Relaxed point defects in Y3LuS6 (P21/m)

Each is one defect in a periodic cell, named by the atoms that it adds and removes. Nearby atoms may have rearranged, and its site needn't be the most stable one. Unless it was free, the lattice is the bulk crystal's, which may come from another functional.

Y in place of one S atom (Lu8S47Y25, charge +1), loosely relaxed in r2SCAN+rVV10:
80
Lattice="7.2573 -7.7058 -0.0032 7.2573 7.7058 -0.0032 0.0328 0 15.0679" pbc="T T T"
Y 5.471 -1.021 0.407
Y 5.458 2.939 0.413
Y 5.292 -4.837 0.588
Y 12.565 -0.943 0.588
S 8.428 -5.027 1.141
S 8.165 -1.03 1.059
S 1.145 -0.77 1.139
S 8.159 2.947 1.066
S 11.01 -2.97 1.576
S 3.748 -2.79 1.578
S 10.944 0.959 1.605
Y 3.511 0.923 2.306
Y 8.266 -2.99 3.116
Y 8.105 0.956 3.088
Y 8.253 4.897 3.128
S 5.85 -0.729 3.188
S 5.827 2.632 3.19
Y 7.8 -6.75 3.318
S 6.045 -4.722 3.251
S 13.304 -1.055 3.258
S 9.696 -0.975 4.24
S 9.699 2.896 4.244
S 9.786 -4.998 4.257
S 2.511 -0.799 4.262
Y 11.738 0.96 4.407
Y 4.571 -2.845 4.462
Y 4.576 4.783 4.464
Y 4.73 0.98 5.069
S 7.371 -2.894 5.876
S 7.36 4.813 5.882
S 7.297 -6.743 6.015
S 7.35 0.965 6.001
S 11.763 -0.961 6.501
S 11.769 2.895 6.501
S 4.54 -1.095 6.649
S 4.536 3.027 6.665
Lu 8.923 -4.812 6.914
Lu 1.658 -0.975 6.919
Lu 8.971 -0.986 6.89
Lu 8.972 2.911 6.89
Lu 12.795 0.96 8.119
Lu 5.602 -2.953 8.176
Lu 5.596 4.889 8.18
Lu 5.649 0.973 8.276
S 2.81 0.962 8.449
S 10 -2.867 8.509
S 10.003 0.965 8.476
S 10.002 4.798 8.51
S 7.208 -4.851 9.068
S 7.201 -0.994 9.095
S 7.206 2.93 9.099
S 7.208 6.779 9.073
Y 9.961 -4.794 10.538
Y 2.707 -0.985 10.547
Y 9.942 -0.96 10.561
Y 9.937 2.888 10.56
S 4.803 -2.921 10.76
S 4.791 0.961 10.785
S 12.034 0.964 10.753
S 4.798 4.843 10.764
S 8.445 -2.899 11.739
S 1.171 0.965 11.653
S 8.446 0.965 11.715
S 8.439 4.832 11.74
Y 6.34 -4.836 11.906
Y 6.362 -0.976 11.877
Y 13.594 -0.938 11.903
Y 6.361 2.906 11.88
S 3.668 2.915 13.349
S 3.664 -0.998 13.35
S 10.853 -0.966 13.448
S 10.845 2.894 13.45
S 6.472 0.962 13.938
S 6.446 -6.74 14.002
S 6.489 -3.001 14.009
S 6.48 4.912 14.009
Y 2.025 0.958 14.235
Y 9.279 -2.936 14.434
Y 9.225 0.96 14.424
Y 9.268 4.855 14.436

Y in place of one S atom (Lu8S47Y25, charge +3), loosely relaxed in r2SCAN+rVV10:
80
Lattice="7.2573 -7.7058 -0.0032 7.2573 7.7058 -0.0032 0.0328 0 15.0679" pbc="T T T"
Y 5.359 -4.835 0.63
Y 12.615 -0.952 0.627
Y 5.326 -0.97 0.66
Y 5.318 2.884 0.655
S 8.183 -4.805 0.992
S 8.126 -0.936 1.033
S 8.121 2.846 1.032
S 8.181 6.722 0.989
S 3.715 -2.942 1.632
S 10.972 -2.847 1.63
S 3.656 0.957 1.606
S 10.959 0.959 1.614
Y 8.253 -2.855 3.022
Y 1.112 0.959 2.988
Y 8.248 4.769 3.016
Y 8.217 0.956 3.084
S 6.232 -4.879 3.335
S 6.099 -0.922 3.337
S 13.493 -0.905 3.332
S 6.098 2.838 3.333
S 9.808 -4.731 4.244
S 2.55 -1.063 4.235
S 9.767 -0.965 4.299
Y 11.804 0.963 4.348
S 9.761 2.888 4.303
Y 4.633 -2.953 4.353
Y 4.643 4.879 4.356
Y 4.567 0.964 4.612
S 7.185 -2.621 5.902
S 7.366 0.966 5.936
S 7.176 4.535 5.9
S 7.801 -6.73 6.273
S 4.64 -4.849 6.515
S 11.903 -0.924 6.51
Lu 8.818 -4.372 6.675
Lu 1.534 -1.393 6.651
Lu 9.021 -0.88 6.917
S 4.228 -0.709 6.899
S 4.225 2.641 6.922
Lu 9.017 2.815 6.929
Lu 5.51 -2.83 8.115
Lu 5.927 0.967 8.144
Lu 12.873 0.966 8.123
Lu 5.511 4.761 8.126
S 10.023 -2.771 8.523
S 10.057 0.968 8.514
S 10.016 4.737 8.516
Y 2.028 0.928 8.733
S 7.418 -4.821 9.036
S 7.369 6.725 9.024
S 7.224 -1.033 9.126
S 7.226 2.959 9.133
S 4.394 0.933 10.355
Y 9.981 -0.886 10.63
Y 9.976 2.811 10.626
S 4.869 -3.005 10.739
S 12.139 0.964 10.732
S 4.858 4.9 10.749
Y 10.001 -4.493 10.895
Y 2.767 -1.306 10.954
S 1.239 0.942 11.531
S 8.342 0.962 11.718
S 8.34 -2.749 11.796
S 8.333 4.667 11.798
Y 6.279 -0.956 11.933
Y 6.271 2.878 11.944
Y 6.357 -4.823 12.018
Y 13.605 -0.964 12.006
S 10.879 -0.934 13.42
S 3.612 2.921 13.433
S 10.877 2.852 13.421
S 3.622 -1.015 13.456
S 6.484 -6.747 13.991
S 6.387 -2.884 14.039
S 6.326 0.955 13.98
S 6.382 4.801 14.042
Y 9.216 -2.837 14.434
Y 1.992 0.956 14.381
Y 9.196 0.958 14.377
Y 9.208 4.746 14.44

Y in place of one S atom (Lu8S47Y25, charge +5), relaxed in r2SCAN+rVV10:
80
Lattice="7.2573 -7.7058 -0.0032 7.2573 7.7058 -0.0032 0.0328 0 15.0679" pbc="T T T"
Y 5.323 -4.824 0.673
Y 5.319 -0.963 0.682
Y 12.583 -0.958 0.669
Y 5.318 2.886 0.68
S 8.158 -4.8 0.982
S 8.126 -0.925 1.022
S 8.126 2.847 1.021
S 8.158 6.723 0.981
S 3.696 -2.917 1.645
S 10.954 -2.865 1.641
S 3.647 0.962 1.61
S 10.934 0.962 1.641
Y 8.255 -2.848 3.022
Y 1.083 0.963 2.966
Y 8.255 4.771 3.02
Y 8.255 0.962 3.088
S 6.126 -0.921 3.326
S 6.124 2.849 3.325
S 6.225 -4.871 3.36
S 13.483 -0.908 3.357
S 9.783 -4.753 4.201
S 2.527 -1.029 4.2
S 9.78 -0.985 4.312
S 9.781 2.913 4.314
Y 4.651 -2.909 4.409
Y 11.803 0.964 4.366
Y 4.65 4.839 4.408
Y 4.57 0.964 4.529
S 7.212 -2.65 5.908
S 7.389 0.965 5.917
S 7.208 4.571 5.908
S 7.81 -6.743 6.366
S 4.642 -4.846 6.541
S 11.896 -0.931 6.535
Lu 8.879 -4.378 6.623
Lu 1.62 -1.402 6.615
S 4.313 -0.797 6.745
S 4.311 2.721 6.75
Lu 9.003 -0.895 6.907
Lu 9.003 2.822 6.912
Lu 5.508 -2.81 8.123
Lu 5.884 0.961 8.065
Lu 12.749 0.962 8.139
Lu 5.505 4.738 8.124
S 10.001 -2.831 8.526
S 10.009 0.962 8.516
S 10 4.768 8.526
Y 1.679 0.953 8.84
S 7.318 -4.764 9.073
S 7.303 6.688 9.07
S 7.193 -0.996 9.156
S 7.194 2.921 9.154
S 4.204 0.96 10.17
Y 9.908 -0.888 10.594
Y 9.909 2.813 10.592
S 12.072 0.963 10.747
S 4.831 -2.974 10.755
S 4.828 4.895 10.757
Y 9.992 -4.483 10.96
Y 2.74 -1.301 10.975
S 1.151 0.959 11.616
S 8.318 0.964 11.74
S 8.324 -2.758 11.819
S 8.322 4.681 11.818
Y 6.259 -0.977 11.988
Y 6.254 2.901 11.988
Y 6.252 -4.833 12.078
Y 13.509 -0.949 12.074
S 3.628 -0.986 13.433
S 10.876 -0.938 13.422
S 3.623 2.906 13.428
S 10.875 2.862 13.422
S 6.448 -6.743 14.043
S 6.308 0.962 13.978
S 6.376 -2.877 14.061
S 6.374 4.798 14.061
Y 1.977 0.961 14.425
Y 9.206 0.961 14.39
Y 9.221 -2.833 14.468
Y 9.219 4.756 14.467

Y in place of one S atom (Lu8S47Y25, charge +2, atomic moments summing to 2 μB), loosely relaxed in r2SCAN+rVV10:
80
Lattice="7.2573 -7.7058 -0.0032 7.2573 7.7058 -0.0032 0.0328 0 15.0679" pbc="T T T"
Y 5.518 -1.055 0.428
Y 5.506 2.981 0.43
Y 5.271 -4.83 0.592
Y 12.548 -0.941 0.594
S 8.457 -5.047 1.133
S 8.193 -1.031 1.065
S 1.167 -0.741 1.13
S 8.189 2.957 1.063
S 11.012 -2.975 1.584
S 3.746 -2.779 1.586
S 10.941 0.962 1.614
Y 3.409 0.93 2.236
Y 8.295 -2.984 3.116
Y 8.133 0.959 3.093
Y 8.288 4.904 3.121
S 6.052 -4.721 3.244
S 5.855 -0.72 3.17
S 5.844 2.629 3.164
S 13.311 -1.058 3.254
Y 7.791 -6.739 3.359
S 9.713 -0.982 4.248
S 9.711 2.911 4.248
S 9.793 -4.996 4.26
S 2.529 -0.795 4.272
Y 11.746 0.964 4.446
Y 4.615 -2.834 4.488
Y 4.607 4.758 4.482
Y 4.759 0.964 5.015
S 7.368 -2.895 5.868
S 7.366 4.813 5.873
S 7.279 -6.743 6.024
S 7.354 0.961 5.986
S 11.768 -0.97 6.509
S 11.767 2.894 6.51
S 4.542 -1.08 6.664
S 4.539 3.004 6.664
Lu 8.915 -4.813 6.917
Lu 1.652 -0.972 6.924
Lu 8.968 -0.98 6.885
Lu 8.967 2.902 6.885
Lu 12.79 0.962 8.135
Lu 5.591 -2.942 8.185
Lu 5.59 4.868 8.184
Lu 5.641 0.962 8.26
S 9.993 -2.872 8.504
S 2.794 0.961 8.454
S 9.999 0.96 8.476
S 9.994 4.795 8.505
S 7.202 -4.841 9.072
S 7.207 -0.996 9.103
S 7.205 2.92 9.102
S 7.198 6.767 9.073
Y 9.951 -4.798 10.52
Y 2.696 -0.986 10.526
Y 9.921 -0.963 10.545
Y 9.922 2.882 10.543
S 4.785 -2.911 10.768
S 4.787 0.961 10.78
S 12.018 0.964 10.754
S 4.783 4.833 10.769
S 1.141 0.96 11.625
S 8.441 -2.907 11.745
S 8.427 0.963 11.726
S 8.437 4.831 11.743
Y 6.319 -4.835 11.897
Y 6.356 -0.98 11.867
Y 13.57 -0.943 11.895
Y 6.352 2.905 11.865
S 3.669 -0.958 13.382
S 10.853 -0.969 13.443
S 3.673 2.881 13.382
S 10.845 2.898 13.445
S 6.413 -6.735 13.996
S 6.504 -3.016 14.022
S 6.469 0.964 13.978
S 6.498 4.94 14.024
Y 1.945 0.961 14.18
Y 9.297 -2.938 14.434
Y 9.237 0.959 14.419
Y 9.286 4.863 14.431

Y in place of one S atom (Lu8S47Y25, charge +4, atomic moments summing to 0.8 μB), relaxed in r2SCAN+rVV10:
80
Lattice="7.2573 -7.7058 -0.0032 7.2573 7.7058 -0.0032 0.0328 0 15.0679" pbc="T T T"
Y 5.329 -4.831 0.647
Y 12.586 -0.95 0.642
Y 5.297 -0.968 0.676
Y 5.292 2.889 0.671
S 8.161 -4.803 0.992
S 8.107 -0.935 1.029
S 8.103 2.855 1.031
S 8.16 6.726 0.99
S 3.688 -2.935 1.641
S 10.947 -2.846 1.636
S 3.634 0.961 1.614
S 10.934 0.963 1.631
Y 8.248 -2.853 3.032
Y 1.099 0.964 3.009
Y 8.247 4.777 3.031
Y 8.211 0.962 3.089
S 6.216 -4.869 3.338
S 6.087 -0.917 3.341
S 13.474 -0.905 3.333
S 6.085 2.848 3.339
S 2.546 -1.055 4.25
S 9.807 -4.724 4.251
S 9.753 -0.962 4.306
S 9.751 2.89 4.31
Y 4.631 -2.948 4.382
Y 11.809 0.967 4.374
Y 4.633 4.882 4.38
Y 4.568 0.966 4.633
S 7.157 -2.608 5.908
S 7.342 0.968 5.939
S 7.15 4.536 5.909
S 7.765 -6.735 6.233
S 4.62 -4.845 6.528
S 11.881 -0.924 6.519
Lu 8.782 -4.375 6.663
Lu 1.515 -1.391 6.659
Lu 8.999 -0.879 6.915
S 4.218 -0.713 6.921
S 4.206 2.632 6.943
Lu 8.996 2.817 6.922
Lu 5.505 -2.839 8.133
Lu 12.875 0.966 8.117
Lu 5.506 4.773 8.139
Lu 5.931 0.961 8.159
S 10.005 -2.78 8.513
S 10.036 0.967 8.511
S 9.999 4.733 8.522
Y 2.056 0.944 8.663
S 7.401 -4.82 9.032
S 7.376 6.739 9.037
S 7.216 -1.038 9.146
S 7.214 2.962 9.149
S 4.407 0.946 10.394
Y 9.923 -0.895 10.594
Y 9.921 2.817 10.594
S 4.832 -2.989 10.749
S 12.102 0.965 10.724
S 4.825 4.901 10.752
Y 9.952 -4.511 10.878
Y 2.71 -1.285 10.931
S 1.194 0.947 11.558
S 8.321 0.961 11.736
S 8.32 -2.748 11.812
S 8.315 4.667 11.815
Y 6.301 -4.831 12.032
Y 6.23 -0.953 11.956
Y 13.549 -0.954 12.025
Y 6.219 2.872 11.961
S 3.609 -1.009 13.444
S 10.869 -0.931 13.419
S 3.602 2.921 13.427
S 10.867 2.856 13.42
S 6.467 -6.744 14.005
S 6.368 -2.88 14.049
S 6.308 0.958 13.99
S 6.364 4.801 14.05
Y 9.21 -2.842 14.44
Y 1.986 0.961 14.39
Y 9.199 0.962 14.391
Y 9.204 4.758 14.447
